Relaxed surfaces of Au3LuSc2O6 (P63/mcm)

Miller indices refer to the conventional cell with roughly a = 5.7 Å, c = 12.2 Å. A slab's termination, or an adsorbate's site, needn't be the most stable one. Unless it was free, the lattice is the bulk crystal's, which may come from another functional.

A (11-20) slab (24 Au, 8 Lu, 48 O and 16 Sc atoms), relaxed in r2SCAN:
96
Lattice="9.9168 0 0 0 12.1626 0 0 0 25.8055" pbc="T T F"
O 3.206 1.011 7.709
O 6.711 1.011 7.709
Au 3.208 3.041 7.739
Au 6.708 3.041 7.739
O 3.206 5.071 7.709
O 6.711 5.071 7.709
O 0 1.022 7.806
Au 0 3.041 7.819
O 0 5.059 7.806
Lu 4.958 0.242 8.619
Lu 4.958 5.839 8.619
Sc 1.633 0.254 8.673
Sc 8.284 0.254 8.673
Sc 1.633 5.828 8.673
Sc 8.284 5.828 8.673
O 0 7.094 9.439
O 0 11.15 9.439
Au 0 9.122 9.53
O 3.26 7.082 9.551
O 6.656 7.082 9.551
Au 3.264 9.122 9.614
Au 6.653 9.122 9.614
O 3.26 11.162 9.551
O 6.656 11.162 9.551
O 1.686 0.989 10.573
O 4.958 0.993 10.613
O 8.231 0.989 10.573
Au 1.671 3.041 10.589
Au 4.958 3.041 10.608
Au 8.246 3.041 10.589
O 1.686 5.092 10.573
O 4.958 5.088 10.613
O 8.231 5.092 10.573
Sc 3.308 6.193 11.46
Sc 6.608 6.193 11.46
Lu 0 6.266 11.477
Lu 0 11.978 11.477
Sc 3.308 12.051 11.46
Sc 6.608 12.051 11.46
O 4.958 7.081 12.412
Au 4.958 9.122 12.428
O 4.958 11.163 12.412
O 1.733 7.099 12.513
O 8.184 7.099 12.513
Au 1.718 9.122 12.504
Au 8.198 9.122 12.504
O 1.733 11.145 12.513
O 8.184 11.145 12.513
O 3.225 1.018 13.293
O 6.692 1.018 13.293
Au 3.24 3.041 13.302
Au 6.677 3.041 13.302
O 3.225 5.064 13.293
O 6.692 5.064 13.293
O 0 1 13.393
Au 0 3.041 13.378
O 0 5.082 13.393
Sc 1.65 0.111 14.345
Sc 8.267 0.111 14.345
Lu 4.958 0.184 14.328
Lu 4.958 5.897 14.328
Sc 1.65 5.97 14.345
Sc 8.267 5.97 14.345
O 0 7.074 15.193
O 3.272 7.071 15.233
O 6.644 7.071 15.233
Au 0 9.122 15.197
Au 3.287 9.122 15.216
Au 6.629 9.122 15.216
O 0 11.169 15.193
O 3.272 11.173 15.233
O 6.644 11.173 15.233
Au 1.695 3.041 16.191
Au 8.222 3.041 16.191
O 1.698 1 16.255
O 8.219 1 16.255
Au 4.958 3.041 16.276
O 1.698 5.081 16.255
O 8.219 5.081 16.255
O 4.958 1.012 16.366
O 4.958 5.069 16.366
Sc 3.325 6.335 17.133
Sc 6.591 6.335 17.133
Sc 3.325 11.909 17.133
Sc 6.591 11.909 17.133
Lu 0 6.323 17.186
Lu 0 11.921 17.186
O 4.958 7.103 17.999
Au 4.958 9.122 17.987
O 4.958 11.141 17.999
O 1.753 7.092 18.096
O 8.164 7.092 18.096
Au 1.75 9.122 18.066
Au 8.167 9.122 18.066
O 1.753 11.152 18.096
O 8.164 11.152 18.096

A (21-30) slab (36 Au, 12 Lu, 72 O and 24 Sc atoms), relaxed in r2SCAN:
144
Lattice="12.1626 0 0 0 15.1482 0 0 0 27.1994" pbc="T T F"
O 1.009 12.389 7.679
Au 3.041 12.358 7.718
O 5.072 12.389 7.679
O 1.016 8.88 8.325
O 5.066 8.88 8.325
Au 3.041 8.89 8.357
Sc 0.019 13.927 8.51
Sc 6.063 13.927 8.51
O 7.113 0.424 8.8
Au 9.122 0.428 8.842
O 11.131 0.424 8.8
Lu 0.356 10.774 8.946
Lu 5.725 10.774 8.946
O 1.025 5.805 9.05
Au 3.041 5.809 9.063
O 5.056 5.805 9.05
Sc 0.238 7.55 9.605
Sc 5.843 7.55 9.605
O 7.075 12.534 9.568
Au 9.122 12.544 9.619
O 11.169 12.534 9.568
O 1.028 2.632 9.658
O 5.053 2.632 9.658
Au 3.041 2.65 9.683
O 7.069 9.352 10.137
O 11.175 9.352 10.137
Sc 0.301 4.372 10.249
Sc 5.78 4.372 10.249
Au 9.122 9.374 10.198
O 0.993 14.352 10.198
Au 3.041 14.358 10.205
O 5.088 14.352 10.198
Lu 6.221 1.164 10.644
Lu 12.023 1.164 10.644
O 7.095 6.123 10.653
Au 9.122 6.144 10.742
O 11.149 6.123 10.653
O 1.01 11.189 10.926
Au 3.041 11.186 10.927
O 5.072 11.189 10.926
O 7.093 3.041 11.421
O 11.151 3.041 11.421
Au 9.122 3.032 11.451
O 0.982 7.976 11.456
Au 3.041 7.961 11.48
O 5.099 7.976 11.456
Sc 6.177 12.994 11.479
Sc 12.067 12.994 11.479
Sc 6.207 9.736 12.029
Sc 12.037 9.736 12.029
O 1.002 4.704 12.132
Au 3.041 4.717 12.147
O 5.08 4.704 12.132
O 7.095 14.757 12.08
Au 9.122 14.761 12.081
O 11.149 14.757 12.08
O 0.98 1.461 12.671
Au 3.041 1.457 12.664
O 5.101 1.461 12.671
Lu 6.301 6.491 12.659
Lu 11.943 6.491 12.659
O 7.079 11.538 12.671
Au 9.122 11.544 12.685
O 11.165 11.538 12.671
O 1.017 13.423 13.192
Au 3.041 13.418 13.202
O 5.064 13.423 13.192
Sc 6.106 3.199 13.309
Sc 12.138 3.199 13.309
Au 9.122 8.387 13.347
O 7.102 8.398 13.362
O 11.142 8.398 13.362
O 1.021 9.996 13.838
O 5.06 9.996 13.838
Sc 0.025 0.047 13.89
Sc 6.057 0.047 13.89
Au 3.041 10.007 13.852
O 7.098 4.971 14.007
Au 9.122 4.976 13.998
O 11.146 4.971 14.007
O 7.062 1.785 14.528
Au 9.122 1.789 14.536
O 11.182 1.785 14.528
Au 3.041 6.85 14.515
O 0.997 6.856 14.529
O 5.084 6.856 14.529
Lu 0.219 11.903 14.541
Lu 5.862 11.903 14.541
O 1.014 3.637 15.12
Au 3.041 3.633 15.118
O 5.068 3.637 15.12
O 7.083 13.69 15.067
Au 9.122 13.677 15.053
O 11.161 13.69 15.067
Sc 0.125 8.658 15.171
Sc 5.956 8.658 15.171
Au 3.041 0.214 15.748
Sc 0.095 5.401 15.72
Sc 5.986 5.401 15.72
O 7.063 10.418 15.743
Au 9.122 10.434 15.72
O 11.181 10.418 15.743
O 1.012 0.205 15.779
O 5.069 0.205 15.779
O 7.091 7.205 16.274
Au 9.122 7.208 16.273
O 11.153 7.205 16.274
O 1.014 12.271 16.547
Au 3.041 12.251 16.458
O 5.068 12.271 16.547
Lu 0.139 2.082 16.555
Lu 5.942 2.082 16.555
O 7.075 4.042 17.002
Au 9.122 4.036 16.995
O 11.169 4.042 17.002
Au 3.041 9.02 17.001
Sc 6.382 14.022 16.95
Sc 11.862 14.022 16.95
O 0.987 9.042 17.063
O 5.094 9.042 17.063
O 7.11 0.614 17.541
Au 9.122 0.596 17.516
O 11.134 0.614 17.541
O 0.993 5.86 17.631
Au 3.041 5.851 17.58
O 5.088 5.86 17.631
Sc 6.319 10.844 17.595
Sc 11.925 10.844 17.595
O 7.107 12.589 18.149
Au 9.122 12.585 18.136
O 11.137 12.589 18.149
Lu 6.437 7.62 18.254
Lu 11.807 7.62 18.254
O 1.031 2.822 18.4
Au 3.041 2.818 18.358
O 5.05 2.822 18.4
Sc 6.1 4.467 18.689
Sc 12.144 4.467 18.689
Au 9.122 9.504 18.842
O 7.097 9.514 18.874
O 11.147 9.514 18.874
O 7.09 6.005 19.52
Au 9.122 6.036 19.482
O 11.154 6.005 19.52

A (10-10) slab (18 Au, 6 Lu, 36 O and 12 Sc atoms), relaxed in r2SCAN:
72
Lattice="5.7255 0 0 0 12.1626 0 0 0 28.5816" pbc="T T F"
O 1.692 1.021 7.69
Au 1.717 3.041 7.734
O 1.692 5.06 7.69
O 4.033 7.102 7.69
Au 4.008 9.122 7.734
O 4.033 11.142 7.69
Sc 0 0 7.891
Sc 0 6.081 7.891
Lu 2.863 0 9.208
Lu 2.863 6.081 9.208
O 4.827 1.015 9.37
Au 4.822 3.041 9.387
O 4.827 5.066 9.37
O 0.898 7.097 9.37
Au 0.903 9.122 9.387
O 0.898 11.147 9.37
Sc 0 0 11.038
O 1.878 0.996 11.027
Au 1.889 3.041 11.027
O 1.878 5.085 11.027
Sc 0 6.081 11.038
O 3.848 7.077 11.027
Au 3.837 9.122 11.027
O 3.848 11.167 11.027
Sc 2.863 0 12.612
O 4.739 1.004 12.586
Au 4.746 3.041 12.603
O 4.739 5.078 12.586
Sc 2.863 6.081 12.612
O 0.987 7.085 12.586
Au 0.98 9.122 12.603
O 0.987 11.159 12.586
Lu 0 0 14.291
O 1.978 1 14.291
Au 1.961 3.041 14.291
O 1.978 5.081 14.291
Lu 0 6.081 14.291
O 3.747 7.082 14.291
Au 3.765 9.122 14.291
O 3.747 11.162 14.291
Sc 2.863 0 15.969
O 4.739 1.004 15.996
Au 4.746 3.041 15.979
O 4.739 5.078 15.996
Sc 2.863 6.081 15.969
O 0.987 7.085 15.996
Au 0.98 9.122 15.979
O 0.987 11.159 15.996
Sc 0 0 17.544
Sc 0 6.081 17.544
O 1.878 0.996 17.554
Au 1.889 3.041 17.555
O 1.878 5.085 17.554
O 3.848 7.077 17.554
Au 3.837 9.122 17.555
O 3.848 11.167 17.554
O 4.827 1.015 19.212
Au 4.822 3.041 19.195
O 4.827 5.066 19.212
O 0.898 7.097 19.212
Au 0.903 9.122 19.195
O 0.898 11.147 19.212
Lu 2.863 0 19.373
Lu 2.863 6.081 19.373
Sc 0 0 20.691
Sc 0 6.081 20.691
Au 1.717 3.041 20.848
Au 4.008 9.122 20.848
O 1.692 1.021 20.891
O 1.692 5.06 20.891
O 4.033 7.102 20.891
O 4.033 11.142 20.891
